Relaxed structures from a DFT study of these cases:
- tetraisopropoxohafnium adsorbed on a full inhibitor layer of acetic acid (bound by AcOH + NH2* → C2H3O2* + NH3; 4.3 per nm²) on amorphous Si3N4 with 4.3 NH2 and 4.3 NH per nm²
- the reaction N-H* + Hf(OiPr)4 → N-Hf(OiPr)3* + iPrOH (Hf(OiPr)4 = tetraisopropoxohafnium) at a full inhibitor layer of acetic acid (bound by AcOH + NH2* → C2H3O2* + NH3; 4.3 per nm²) on amorphous Si3N4 with 4.3 NH2 and 4.3 NH per nm²
- the reaction [C2H3O2]* + Hf(OiPr)4 → OiPr* + [C2H3O2]Hf(OiPr)3 (Hf(OiPr)4 = tetraisopropoxohafnium) at a full inhibitor layer of acetic acid (bound by AcOH + NH2* → C2H3O2* + NH3; 4.3 per nm²) on amorphous Si3N4 with 4.3 NH2 and 4.3 NH per nm²
- tetraisopropoxohafnium adsorbed on a full inhibitor layer of acetic acid (bound by AcOH + NH2* → C2H3O2* + NH3; 4.3 per nm²), less one molecule per cell, on amorphous Si3N4 with 4.3 NH2 and 4.3 NH per nm²
- the reaction N-H* + Hf(OiPr)4 → N-Hf(OiPr)3* + iPrOH (Hf(OiPr)4 = tetraisopropoxohafnium) at a full inhibitor layer of acetic acid (bound by AcOH + NH2* → C2H3O2* + NH3; 4.3 per nm²), less one molecule per cell, on amorphous Si3N4 with 4.3 NH2 and 4.3 NH per nm²
- the reaction [C2H3O2]* + Hf(OiPr)4 → OiPr* + [C2H3O2]Hf(OiPr)3 (Hf(OiPr)4 = tetraisopropoxohafnium) at a full inhibitor layer of acetic acid (bound by AcOH + NH2* → C2H3O2* + NH3; 4.3 per nm²), less one molecule per cell, on amorphous Si3N4 with 4.3 NH2 and 4.3 NH per nm²

They can include metastable forms and reference structures, such as a clean host or a free molecule. Learned potentials proposed many of the starting structures, and made any amorphous part.

A slab (C20H60HfN42O12Si31), relaxed in r2SCAN+rVV10 with the first 39 atoms held:
166
Lattice="10.7284 0 0 0.5929 10.8538 0 0 0 30" pbc="T T F"
H 2.188 4.547 6
H 5.754 2.33 6.18
H 10.494 4.261 6.169
H 3.997 7.335 6.398
H 6.981 8.052 6.418
H 3.483 2.948 6.589
H 6.258 10.457 6.727
H 5.228 4.859 6.786
Si 1.007 4.577 6.898
H 1.956 8.568 7.009
H 10.335 1.802 7.178
N 3.734 6.919 7.282
Si 5.192 1.868 7.478
N 3.711 2.662 7.536
N 8.811 6.255 7.483
H 2.967 10.382 7.474
N 5.474 0.144 7.553
H 8.732 0.884 7.606
H 11.187 8.916 7.608
N 0.959 6.191 7.706
Si 7.428 7.49 7.714
N 8.138 0.096 7.828
Si 4.791 5.75 7.882
Si 2.231 7.385 7.867
N 10.335 8.554 8.019
N 1.193 3.546 8.275
Si 10.277 6.88 8.401
N 3.258 10.443 8.433
Si 10.619 2.415 8.501
N 6.178 6.616 8.522
Si 6.697 0.455 8.707
N 6.376 2.136 8.839
Si 2.889 3.427 8.774
Si 9.291 9.658 8.783
Si 8.696 4.95 8.914
N 7.897 8.588 8.904
N 9.094 3.269 8.985
N 3.942 4.813 9.137
N 2.371 7.853 9.543
Si 2.257 0.796 9.614
N 0.535 1.139 9.566
Si 3.482 9.261 9.634
Si 7.495 3.031 9.838
N 9.801 5.959 9.785
N 7.271 4.739 9.886
N 3.081 2.263 9.992
N 4.979 8.64 10.028
Si 6.639 8.915 10.037
Si 6.42 6.195 10.211
N 7.104 10.528 10.346
N 9.641 10.511 10.323
Si 3.928 5.094 10.83
N 3.411 10.561 10.806
Si 10.516 0.271 10.906
Si 1.959 7.072 11.104
N 7.057 7.578 11.072
N 5.01 6.292 11.237
N 2.297 5.343 11.273
Si 10.038 5.746 11.448
N 7.764 2.463 11.463
Si 8.421 10.324 11.52
Si 3.66 2.454 11.612
N 4.652 3.797 11.634
Si 4.692 7.94 11.636
N 0.953 9.689 11.628
N 11.101 7.064 11.738
N 10.526 4.107 11.803
N 3.028 7.996 12.145
N 4.741 1.26 12.184
N 10.473 1.368 12.277
Si 9.415 2.788 12.318
Si 1.441 4.232 12.321
Si 4.372 10.706 12.25
Si 10.633 8.569 12.441
N 8.944 8.847 12.392
Si 6.44 1.731 12.491
N 8.73 6.001 12.517
Si 7.941 7.472 12.492
N 2.214 2.696 12.555
H 4.9 4.105 12.571
N 5.274 9.281 12.599
N 7.382 0.381 12.895
Si 2.132 9.359 12.851
Si 1.269 1.388 13.192
H 8.608 5.298 13.247
N 2.94 10.832 13.31
H 5.555 9.162 13.562
O 6.243 2.777 13.798
O 6.913 7.502 13.834
H 7.844 10.715 13.751
N 9.015 3.319 13.889
O 1.299 4.912 13.87
N 0.862 8.789 13.881
O 3.493 5.267 14.133
H 8.324 2.85 14.45
H 9.763 3.661 14.482
C 2.364 5.288 14.586
H 0.924 8.101 14.617
O 0.829 1.673 14.764
C 5.771 2.322 14.99
C 6.936 6.962 15.043
H 8.65 9.289 15.138
O 5.606 1.143 15.207
H 4.864 6.681 15.209
H 4.76 4.09 15.529
O 7.912 6.354 15.465
C 1.774 1.741 15.75
O 2.536 2.668 15.836
C 5.662 7.17 15.78
H 5.438 8.239 15.818
C 5.531 3.439 15.946
H 1.261 6.529 15.947
C 2.011 5.734 15.965
H 6.439 4.038 16.053
H 2.603 10.539 16.096
H 10.842 9.462 16.221
C 8.726 9.646 16.168
H 8.739 10.74 16.155
H 1.546 4.897 16.488
H 2.899 6.059 16.501
C 1.729 0.57 16.673
H 9.856 2.311 16.676
O 10.002 7.679 16.724
H 7.839 9.326 16.727
H 5.741 6.761 16.782
C 9.991 9.089 16.802
H 5.204 3.05 16.905
O 9.632 4.325 16.866
H 0.711 0.412 17.026
H 2.412 0.715 17.505
H 7.561 2.738 17.516
C 9.707 3.047 17.48
Hf 9.07 6.113 17.488
H 1.095 3.212 17.947
C 8.407 2.721 18.203
O 7.263 6.211 18.238
C 10.142 9.543 18.246
H 10.151 10.633 18.314
C 10.881 2.985 18.447
H 8.45 1.732 18.666
H 1.61 7.059 18.721
H 11.07 9.161 18.675
H 4.713 5.612 18.764
H 0.231 1.993 18.897
H 9.307 9.173 18.85
H 8.227 3.456 18.994
H 10.727 3.715 19.242
H 5.763 4.248 19.176
O 9.919 6.143 19.223
H 5.542 8.004 19.195
H 1.782 5.442 19.42
C 5.457 5.25 19.48
C 6.656 6.186 19.513
C 1.529 6.481 19.644
C 6.26 7.598 19.913
H 7.136 8.249 19.929
H 7.388 5.806 20.243
C 10.84 6.571 20.194
H 2.254 6.867 20.364
H 10.623 7.624 20.429
H 4.984 5.186 20.462
H 5.801 7.612 20.905
H 10.892 4.705 21.282
C 10.665 5.757 21.466
H 9.636 5.829 21.823
H 0.602 6.12 22.252

A slab (C8H32N42O8Si31), relaxed in r2SCAN+rVV10 with the first 39 atoms held:
121
Lattice="10.7284 0 0 0.5929 10.8538 0 0 0 25" pbc="T T F"
H 2.188 4.547 6
H 5.754 2.33 6.18
H 10.494 4.261 6.169
H 3.997 7.335 6.398
H 6.981 8.052 6.418
H 3.483 2.948 6.589
H 6.258 10.457 6.727
H 5.228 4.859 6.786
Si 1.007 4.577 6.898
H 1.956 8.568 7.009
H 10.335 1.802 7.179
N 3.734 6.919 7.282
Si 5.192 1.868 7.478
N 3.711 2.662 7.536
N 8.811 6.255 7.483
H 2.967 10.382 7.474
N 5.474 0.144 7.553
H 8.732 0.884 7.606
H 11.187 8.916 7.608
N 0.959 6.191 7.706
Si 7.428 7.49 7.714
N 8.138 0.096 7.828
Si 4.791 5.75 7.882
Si 2.231 7.385 7.867
N 10.335 8.554 8.019
N 1.193 3.546 8.275
Si 10.277 6.88 8.401
N 3.258 10.443 8.433
Si 10.619 2.415 8.501
N 6.178 6.616 8.522
Si 6.697 0.455 8.707
N 6.376 2.136 8.839
Si 2.889 3.427 8.774
Si 9.291 9.658 8.783
Si 8.696 4.95 8.914
N 7.897 8.588 8.904
N 9.094 3.269 8.985
N 3.942 4.813 9.137
N 2.371 7.853 9.543
Si 2.258 0.795 9.614
N 0.537 1.141 9.565
Si 3.482 9.261 9.634
Si 7.491 3.032 9.838
N 9.801 5.96 9.784
N 7.272 4.741 9.887
N 3.078 2.265 9.994
N 4.979 8.64 10.026
Si 6.639 8.916 10.037
Si 6.423 6.2 10.215
N 7.106 10.529 10.343
N 9.644 10.518 10.317
Si 3.933 5.092 10.829
N 3.409 10.559 10.808
Si 10.518 0.274 10.904
Si 1.963 7.072 11.104
N 7.046 7.586 11.082
N 5.01 6.291 11.238
N 2.304 5.344 11.276
Si 10.033 5.751 11.448
N 7.757 2.463 11.466
Si 8.427 10.318 11.513
Si 3.663 2.456 11.61
N 4.658 3.797 11.637
Si 4.699 7.942 11.637
N 0.954 9.692 11.625
N 11.105 7.063 11.738
N 10.528 4.109 11.802
N 3.03 7.998 12.146
N 4.741 1.258 12.172
N 10.476 1.373 12.273
Si 9.412 2.789 12.309
Si 1.443 4.234 12.317
Si 4.369 10.707 12.253
Si 10.634 8.57 12.434
N 8.951 8.847 12.376
Si 6.439 1.716 12.488
N 8.72 6.004 12.505
Si 7.933 7.481 12.51
N 2.225 2.703 12.567
H 4.896 4.109 12.575
N 5.266 9.283 12.604
Si 2.132 9.364 12.848
N 7.384 0.37 12.891
Si 1.269 1.395 13.195
H 8.629 5.332 13.269
N 2.932 10.841 13.31
H 5.594 9.158 13.551
H 7.839 10.683 13.732
O 6.241 2.721 13.834
N 9.005 3.32 13.878
O 1.298 4.949 13.852
O 6.954 7.548 13.873
N 0.861 8.791 13.881
O 3.496 5.202 14.206
H 8.295 2.864 14.424
H 9.789 3.588 14.459
C 2.345 5.343 14.577
H 0.955 8.079 14.59
O 0.813 1.776 14.737
C 5.698 2.234 14.978
O 5.424 1.062 15.119
C 7.044 6.888 15.057
O 7.994 6.221 15.375
H 4.974 6.603 15.37
H 4.754 4.001 15.633
C 1.609 1.861 15.841
C 1.974 5.986 15.878
C 5.811 7.095 15.878
H 2.89 0.21 15.995
C 5.509 3.301 16.002
H 0.897 6.097 15.985
H 2.475 6.953 15.956
H 5.579 8.159 15.952
H 6.436 3.867 16.124
O 1.957 2.931 16.265
H 1.788 10.651 16.267
C 1.96 0.546 16.462
H 2.344 5.351 16.682
H 5.184 2.866 16.942
H 5.945 6.668 16.868
H 2.134 0.681 17.527

A slab (C20H60HfN42O12Si31), relaxed in r2SCAN+rVV10 with the first 39 atoms held:
166
Lattice="10.7284 0 0 0.5929 10.8538 0 0 0 30" pbc="T T F"
H 2.188 4.547 6
H 5.754 2.33 6.18
H 10.494 4.261 6.169
H 3.997 7.335 6.398
H 6.981 8.052 6.417
H 3.483 2.948 6.589
H 6.258 10.457 6.727
H 5.228 4.859 6.786
Si 1.007 4.577 6.898
H 1.956 8.568 7.009
H 10.335 1.802 7.178
N 3.734 6.919 7.282
Si 5.192 1.868 7.478
N 3.711 2.662 7.536
N 8.811 6.255 7.483
H 2.967 10.382 7.474
N 5.474 0.144 7.553
H 8.732 0.884 7.606
H 11.187 8.916 7.608
N 0.959 6.191 7.706
Si 7.428 7.49 7.714
N 8.138 0.096 7.828
Si 4.791 5.75 7.882
Si 2.231 7.385 7.867
N 10.335 8.554 8.019
N 1.193 3.546 8.275
Si 10.277 6.88 8.401
N 3.258 10.443 8.433
Si 10.619 2.415 8.501
N 6.178 6.616 8.522
Si 6.697 0.455 8.707
N 6.376 2.136 8.839
Si 2.889 3.427 8.774
Si 9.291 9.658 8.783
Si 8.696 4.95 8.914
N 7.897 8.588 8.904
N 9.094 3.269 8.985
N 3.942 4.813 9.137
N 2.371 7.853 9.543
Si 2.252 0.797 9.606
N 0.537 1.14 9.567
Si 3.468 9.265 9.641
Si 7.492 3.033 9.831
N 9.811 5.951 9.793
N 7.271 4.741 9.887
N 3.08 2.256 9.979
Si 6.634 8.911 10.039
N 4.968 8.656 10.059
Si 6.411 6.194 10.212
N 7.113 10.525 10.344
N 9.659 10.526 10.305
Si 3.933 5.087 10.824
N 3.388 10.568 10.807
Si 10.543 0.236 10.907
Si 1.948 7.083 11.122
N 7.05 7.571 11.069
N 5 6.295 11.239
N 2.301 5.344 11.252
N 7.767 2.453 11.451
Si 10.049 5.751 11.466
Si 8.446 10.32 11.496
Si 3.685 2.443 11.578
N 4.699 3.77 11.566
Si 4.653 7.937 11.656
N 0.96 9.663 11.651
N 11.101 7.063 11.779
N 10.548 4.115 11.863
N 4.74 1.23 12.154
N 2.999 7.989 12.198
Si 4.344 10.685 12.247
N 10.495 1.356 12.275
Si 9.427 2.767 12.297
Si 1.482 4.247 12.334
N 8.958 8.848 12.323
Si 6.438 1.697 12.454
N 2.251 2.694 12.547
H 4.935 4.079 12.506
N 8.719 6.005 12.518
Si 7.956 7.491 12.467
Si 10.634 8.573 12.516
N 5.254 9.263 12.636
N 7.412 0.377 12.884
Si 2.061 9.339 12.971
Si 1.3 1.391 13.165
H 8.558 5.28 13.214
N 2.927 10.822 13.329
H 5.294 9.106 13.635
H 7.877 10.685 13.724
O 6.216 2.742 13.787
N 8.979 3.262 13.87
O 1.517 4.99 13.861
O 3.758 4.973 13.886
O 7.049 7.596 13.906
N 0.774 8.802 14.017
H 8.253 2.791 14.383
C 2.706 5.282 14.412
H 9.763 3.479 14.473
O 0.836 1.803 14.719
C 5.606 2.275 14.887
O 5.358 1.093 15.032
C 7.47 8.277 14.957
O 8.653 8.542 15.124
H 10.28 0.391 15.223
H 8.132 5.594 15.348
H 2.663 7.114 15.428
H 6.091 9.745 15.545
H 3.263 0.692 15.649
H 5.639 4.301 15.608
H 10.446 4.74 15.741
C 2.66 6.049 15.679
C 1.673 2.067 15.783
H 5.522 8.081 15.795
C 5.304 3.316 15.915
C 6.388 8.737 15.86
O 10.389 10.837 15.957
H 4.225 3.337 16.082
Hf 10.699 8.566 16.137
H 7.339 0.84 16.226
O 1.716 3.18 16.236
H 1.76 5.861 16.248
H 1.812 0.001 16.35
C 2.426 0.903 16.317
H 9.558 1.982 16.33
C 8.448 5.282 16.343
H 3.557 5.83 16.257
O 10.405 6.674 16.301
H 8.103 4.255 16.499
C 9.958 5.364 16.503
C 9.381 1.05 16.877
H 5.769 3.016 16.856
H 6.752 8.822 16.878
O 1.734 8.757 16.975
H 7.963 5.918 17.089
C 7.904 0.896 17.154
H 2.813 1.153 17.303
H 4.164 9.692 17.44
H 4.258 7.93 17.593
H 7.552 1.752 17.734
H 8.323 10.837 17.721
O 9.666 8.938 17.825
H 10.125 3.774 17.942
C 10.379 4.833 17.865
H 0.51 1.352 17.975
H 0.726 4.923 18.01
C 10.215 1.021 18.141
C 3.884 8.843 18.061
C 2.376 8.741 18.23
H 7.373 7.562 18.363
H 10.219 0.009 18.536
H 2.45 6.606 18.499
H 9.865 5.369 18.666
H 2.028 9.617 18.803
H 9.77 1.681 18.889
C 2.037 7.478 19.009
C 9.281 8.348 19.036
H 4.373 8.946 19.033
H 0.961 7.342 19.093
H 9.7 7.331 19.093
C 7.766 8.21 19.146
H 7.284 9.189 19.069
H 2.463 7.521 20.014
H 7.49 7.774 20.109
C 9.808 9.142 20.229
H 10.89 9.265 20.171
H 9.35 10.133 20.258
H 9.573 8.628 21.164

A slab (C17H52HfN42O11Si31), relaxed in r2SCAN+rVV10 with the first 39 atoms held:
154
Lattice="10.7284 0 0 0.5929 10.8538 0 0 0 30" pbc="T T F"
H 2.188 4.547 6
H 5.754 2.33 6.18
H 10.494 4.261 6.169
H 3.997 7.335 6.398
H 6.981 8.052 6.417
H 3.483 2.948 6.589
H 6.258 10.457 6.727
H 5.228 4.859 6.786
Si 1.007 4.577 6.898
H 1.956 8.568 7.009
H 10.335 1.802 7.178
N 3.734 6.919 7.282
Si 5.192 1.868 7.478
N 3.711 2.662 7.536
N 8.811 6.255 7.483
H 2.967 10.382 7.474
N 5.474 0.144 7.553
H 8.732 0.884 7.606
H 11.187 8.916 7.608
N 0.959 6.191 7.706
Si 7.428 7.49 7.714
N 8.138 0.096 7.828
Si 4.791 5.75 7.882
Si 2.231 7.385 7.867
N 10.335 8.554 8.019
N 1.193 3.546 8.275
Si 10.277 6.88 8.401
N 3.258 10.443 8.433
Si 10.619 2.415 8.501
N 6.178 6.616 8.522
Si 6.697 0.455 8.707
N 6.376 2.136 8.839
Si 2.889 3.427 8.774
Si 9.291 9.658 8.783
Si 8.696 4.95 8.914
N 7.897 8.588 8.904
N 9.094 3.269 8.985
N 3.942 4.813 9.137
N 2.371 7.853 9.543
Si 2.261 0.798 9.611
N 0.545 1.142 9.558
Si 3.473 9.265 9.641
Si 7.494 3.032 9.83
N 9.805 5.954 9.789
N 7.27 4.741 9.884
N 3.086 2.261 9.989
N 4.972 8.648 10.048
Si 6.634 8.918 10.039
Si 6.414 6.195 10.214
N 7.107 10.532 10.344
N 9.652 10.536 10.298
Si 3.934 5.083 10.827
N 3.409 10.568 10.812
Si 10.537 0.251 10.889
Si 1.956 7.074 11.111
N 7.036 7.582 11.084
N 5.003 6.289 11.24
N 2.304 5.339 11.269
N 7.768 2.453 11.445
Si 10.038 5.747 11.457
Si 8.442 10.335 11.495
Si 3.672 2.442 11.602
N 4.678 3.775 11.6
Si 4.673 7.936 11.65
N 0.97 9.668 11.604
N 10.534 4.114 11.846
N 11.104 7.055 11.757
N 4.736 1.243 12.2
N 3.012 7.989 12.172
N 10.483 1.354 12.255
Si 9.418 2.766 12.3
Si 1.462 4.232 12.321
N 8.967 8.857 12.308
Si 4.353 10.692 12.267
Si 6.443 1.714 12.469
H 4.93 4.085 12.535
N 8.702 5.999 12.498
Si 7.962 7.5 12.471
Si 10.644 8.572 12.455
N 2.228 2.688 12.554
N 5.258 9.264 12.635
N 7.402 0.379 12.884
Si 2.091 9.35 12.903
Si 1.267 1.386 13.188
H 8.571 5.303 13.232
N 2.917 10.829 13.332
H 5.434 9.117 13.621
O 6.268 2.786 13.76
H 7.915 10.729 13.755
N 8.998 3.267 13.889
O 1.446 4.93 13.882
N 0.824 8.773 13.931
O 3.686 5.026 14.016
O 7.108 7.631 13.959
H 8.428 2.63 14.425
H 9.822 3.464 14.449
C 2.593 5.249 14.497
O 0.709 1.813 14.694
C 5.93 2.363 14.99
O 9.053 7.944 14.961
C 7.828 7.971 15.015
H 3.254 2.635 15.079
O 5.706 1.198 15.244
H 5.253 4.279 15.586
H 2.379 6.995 15.636
H 3.027 1.023 15.707
C 1.309 2.275 15.815
C 2.409 5.915 15.816
C 2.783 2.07 15.887
H 9.789 5.31 15.9
Hf 10.908 8.865 15.946
C 5.91 3.494 15.966
H 6.917 3.917 16.026
H 6.843 9.486 16.074
C 7.06 8.418 16.2
H 1.483 5.615 16.293
H 6.117 7.882 16.275
H 4.343 9.892 16.337
O 9.668 10.307 16.424
H 8.838 2.091 16.465
H 3.266 5.708 16.456
O 0.643 2.82 16.66
O 1.78 9.629 16.706
H 3.166 2.4 16.848
H 8.375 5.885 16.803
H 5.596 3.15 16.947
C 9.35 5.397 16.896
H 7.338 1.339 17.077
H 7.665 8.312 17.097
O 10.642 7.408 17.199
H 4.074 8.357 17.183
C 8.38 1.569 17.305
H 9.205 4.391 17.292
C 4.077 9.445 17.296
C 9.129 0.283 17.579
C 2.698 9.903 17.733
H 10.181 0.528 17.789
C 10.259 6.205 17.81
H 2.124 0.138 17.891
H 0.437 5.608 18
H 4.841 9.717 18.029
H 8.419 2.231 18.175
H 8.067 10.219 18.613
C 9.133 10.402 18.775
H 2.207 8.149 18.881
H 9.629 9.441 18.924
H 8.681 7.057 19.013
C 2.266 9.23 19.027
C 9.604 6.487 19.153
H 1.28 9.585 19.332
H 8.649 0.141 19.686
H 9.357 5.553 19.662
H 10.272 7.067 19.792
H 2.975 9.441 19.83

A slab (C8H32N42O8Si31), relaxed in r2SCAN+rVV10 with the first 39 atoms held:
121
Lattice="10.7284 0 0 0.5929 10.8538 0 0 0 25" pbc="T T F"
H 2.188 4.547 6
H 5.754 2.33 6.18
H 10.494 4.261 6.169
H 3.997 7.335 6.398
H 6.981 8.052 6.418
H 3.483 2.948 6.589
H 6.258 10.457 6.727
H 5.228 4.859 6.786
Si 1.007 4.577 6.898
H 1.956 8.568 7.009
H 10.335 1.802 7.179
N 3.734 6.919 7.282
Si 5.192 1.868 7.478
N 3.711 2.662 7.536
N 8.811 6.255 7.483
H 2.967 10.382 7.474
N 5.474 0.144 7.553
H 8.732 0.884 7.606
H 11.187 8.916 7.608
N 0.959 6.191 7.706
Si 7.428 7.49 7.714
N 8.138 0.096 7.828
Si 4.791 5.75 7.882
Si 2.231 7.385 7.867
N 10.335 8.554 8.019
N 1.193 3.546 8.275
Si 10.277 6.88 8.401
N 3.258 10.443 8.433
Si 10.619 2.415 8.501
N 6.178 6.616 8.522
Si 6.697 0.455 8.707
N 6.376 2.136 8.839
Si 2.889 3.427 8.774
Si 9.291 9.658 8.783
Si 8.696 4.95 8.914
N 7.897 8.588 8.904
N 9.094 3.269 8.985
N 3.942 4.813 9.137
N 2.371 7.853 9.543
Si 2.256 0.794 9.614
N 0.536 1.144 9.567
Si 3.477 9.261 9.639
Si 7.488 3.034 9.844
N 9.799 5.964 9.785
N 7.274 4.747 9.895
N 3.076 2.264 9.991
N 4.976 8.637 10.002
Si 6.627 8.928 10.015
Si 6.409 6.202 10.216
N 7.106 10.531 10.341
N 9.647 10.523 10.311
Si 3.932 5.084 10.829
N 3.395 10.561 10.812
Si 10.52 0.274 10.905
Si 1.986 7.08 11.108
N 6.984 7.619 11.116
N 5.002 6.286 11.232
N 2.309 5.345 11.279
Si 10.051 5.753 11.446
N 7.749 2.459 11.473
Si 8.434 10.314 11.503
Si 3.661 2.447 11.606
N 4.66 3.787 11.633
Si 4.75 7.949 11.643
N 0.951 9.692 11.629
N 0.396 7.06 11.737
N 10.531 4.11 11.807
N 3.058 8.022 12.137
N 4.733 1.242 12.167
N 10.464 1.375 12.275
Si 9.406 2.79 12.305
Si 1.449 4.237 12.322
N 8.96 8.831 12.341
Si 4.337 10.706 12.276
Si 10.641 8.562 12.43
Si 6.427 1.697 12.497
N 8.737 6.016 12.503
Si 7.935 7.483 12.51
N 2.221 2.701 12.562
H 4.896 4.103 12.571
N 5.204 9.279 12.689
N 7.338 0.321 12.886
Si 2.13 9.36 12.854
H 6.131 9.503 13.022
Si 1.257 1.402 13.198
H 8.564 5.283 13.192
N 2.902 10.85 13.315
O 6.249 2.704 13.84
H 7.91 10.666 13.766
N 8.99 3.323 13.88
O 1.322 4.957 13.857
O 6.979 7.38 13.876
N 0.861 8.776 13.881
O 3.531 5.183 14.171
H 8.253 2.857 14.384
H 9.794 3.461 14.482
C 2.391 5.341 14.561
H 0.959 8.062 14.587
O 0.787 1.817 14.727
C 6.792 8.177 14.946
C 5.597 2.28 14.961
O 5.182 1.154 15.083
O 7.38 9.22 15.103
H 4.961 7.161 15.328
H 5.041 4.244 15.54
H 2.906 0.323 15.931
C 1.525 1.906 15.872
C 2.057 5.996 15.867
H 2.544 6.972 15.909
C 5.785 7.604 15.889
C 5.501 3.361 15.986
H 0.984 6.091 16.015
H 1.838 10.668 16.236
H 6.508 3.639 16.309
C 1.976 0.598 16.436
O 1.74 2.98 16.369
H 6.255 6.798 16.459
H 5.441 8.375 16.573
H 2.469 5.381 16.666
H 4.919 3.014 16.835
H 2.169 0.708 17.5

A slab (C20H60HfN42O12Si31), relaxed in r2SCAN+rVV10 with the first 39 atoms held:
166
Lattice="10.7284 0 0 0.5929 10.8538 0 0 0 30" pbc="T T F"
H 2.188 4.547 6
H 5.754 2.33 6.18
H 10.494 4.261 6.169
H 3.997 7.335 6.398
H 6.981 8.052 6.418
H 3.483 2.948 6.589
H 6.258 10.457 6.727
H 5.228 4.859 6.786
Si 1.007 4.577 6.898
H 1.956 8.568 7.009
H 10.335 1.802 7.178
N 3.734 6.919 7.282
Si 5.192 1.868 7.478
N 3.711 2.662 7.536
N 8.811 6.255 7.483
H 2.967 10.382 7.474
N 5.474 0.144 7.553
H 8.732 0.884 7.606
H 11.187 8.916 7.608
N 0.959 6.191 7.706
Si 7.428 7.49 7.714
N 8.138 0.096 7.828
Si 4.791 5.75 7.882
Si 2.231 7.385 7.867
N 10.335 8.554 8.019
N 1.193 3.546 8.275
Si 10.277 6.88 8.401
N 3.258 10.443 8.433
Si 10.619 2.415 8.501
N 6.178 6.616 8.522
Si 6.697 0.455 8.707
N 6.376 2.136 8.839
Si 2.889 3.427 8.774
Si 9.291 9.658 8.783
Si 8.696 4.95 8.914
N 7.897 8.588 8.904
N 9.094 3.269 8.985
N 3.942 4.813 9.137
N 2.371 7.853 9.543
Si 2.258 0.798 9.616
N 0.537 1.143 9.558
Si 3.478 9.262 9.637
Si 7.493 3.033 9.835
N 9.798 5.958 9.785
N 7.274 4.746 9.893
N 3.065 2.271 10.013
N 4.976 8.632 9.996
Si 6.625 8.928 10.014
Si 6.406 6.198 10.214
N 7.095 10.535 10.343
N 9.64 10.536 10.308
Si 3.928 5.074 10.828
N 3.41 10.565 10.808
Si 10.525 0.274 10.894
Si 1.985 7.072 11.1
N 6.974 7.619 11.117
N 5.001 6.276 11.228
N 2.303 5.337 11.272
N 7.774 2.452 11.45
Si 10.05 5.752 11.447
Si 8.426 10.345 11.502
Si 3.638 2.445 11.646
N 4.652 3.772 11.625
Si 4.75 7.94 11.634
N 0.958 9.677 11.581
N 0.389 7.062 11.719
N 10.539 4.124 11.841
N 3.057 8.011 12.134
N 4.724 1.25 12.242
N 10.476 1.356 12.271
Si 9.434 2.772 12.289
N 8.946 8.851 12.327
Si 4.331 10.699 12.28
Si 1.461 4.25 12.357
Si 10.627 8.571 12.385
Si 6.439 1.745 12.501
N 8.735 6.03 12.508
Si 7.929 7.499 12.509
N 2.205 2.701 12.625
H 4.901 4.094 12.557
N 5.208 9.272 12.683
Si 2.119 9.353 12.825
N 7.34 0.36 12.892
H 6.158 9.516 12.928
H 8.521 5.297 13.18
Si 1.247 1.39 13.279
N 2.9 10.821 13.315
O 6.225 2.869 13.728
N 0.822 8.796 13.835
H 7.926 10.728 13.785
N 9.04 3.252 13.891
O 1.413 5.042 13.867
O 6.984 7.405 13.884
O 3.647 5.229 13.99
H 9.872 3.579 14.375
C 2.547 5.485 14.434
H 8.623 2.532 14.47
H 0.87 8.124 14.583
O 0.82 1.714 14.827
C 6.71 8.247 14.902
H 9.934 0.421 14.958
C 6.467 2.792 15.048
H 3.949 1.95 15.094
O 7.288 9.293 15.073
H 4.972 7.05 15.231
H 6.689 4.871 15.321
H 9.835 6.14 15.323
H 2.62 7.388 15.335
C 10.682 0.861 15.628
O 6.947 1.812 15.57
H 5.054 4.298 15.571
C 2.35 6.369 15.624
H 1.981 10.079 15.637
C 6.103 4.056 15.753
C 5.631 7.713 15.788
H 3.256 0.574 15.971
H 1.333 6.334 16.002
C 3.773 1.525 16.08
H 8.372 6.756 16.1
H 5.087 8.544 16.235
H 9.576 2.623 16.292
C 9.401 6.446 16.278
C 1.325 10.604 16.324
H 3.042 6.064 16.407
O 2.649 3.613 16.507
H 4.721 1.331 16.586
H 6.092 7.136 16.596
C 9.996 1.703 16.686
H 9.949 7.312 16.661
H 0.611 9.884 16.733
H 6.306 3.962 16.818
C 2.951 2.444 16.904
H 8.86 4.465 16.87
H 9.183 1.133 17.139
H 1.318 0.155 17.151
C 9.439 5.305 17.281
H 10.704 1.95 17.483
O 10.768 4.875 17.452
O 2.527 2.093 18.058
H 1.518 7.652 18.238
Hf 1.515 4.043 18.362
H 7.788 5.975 18.512
C 8.84 5.697 18.621
H 3.888 7.042 18.691
O 2.714 5.407 18.966
H 9.381 6.551 19.036
H 8.91 4.866 19.325
C 1.911 7.652 19.256
C 3.093 6.703 19.374
H 2.201 8.673 19.515
H 10.532 0.811 19.729
O 0.685 3.312 19.93
H 1.113 7.336 19.934
H 1.512 0.778 20.188
C 0.504 0.996 20.545
H 4.493 5.957 20.835
C 3.649 6.646 20.785
C 0.419 2.445 21.005
H 3.983 7.634 21.111
H 10.123 2.65 21.347
H 0.263 0.318 21.367
H 2.876 6.295 21.473
H 2.409 2.542 21.818
C 1.384 2.739 22.142
H 1.312 3.785 22.442
H 1.168 2.111 23.009
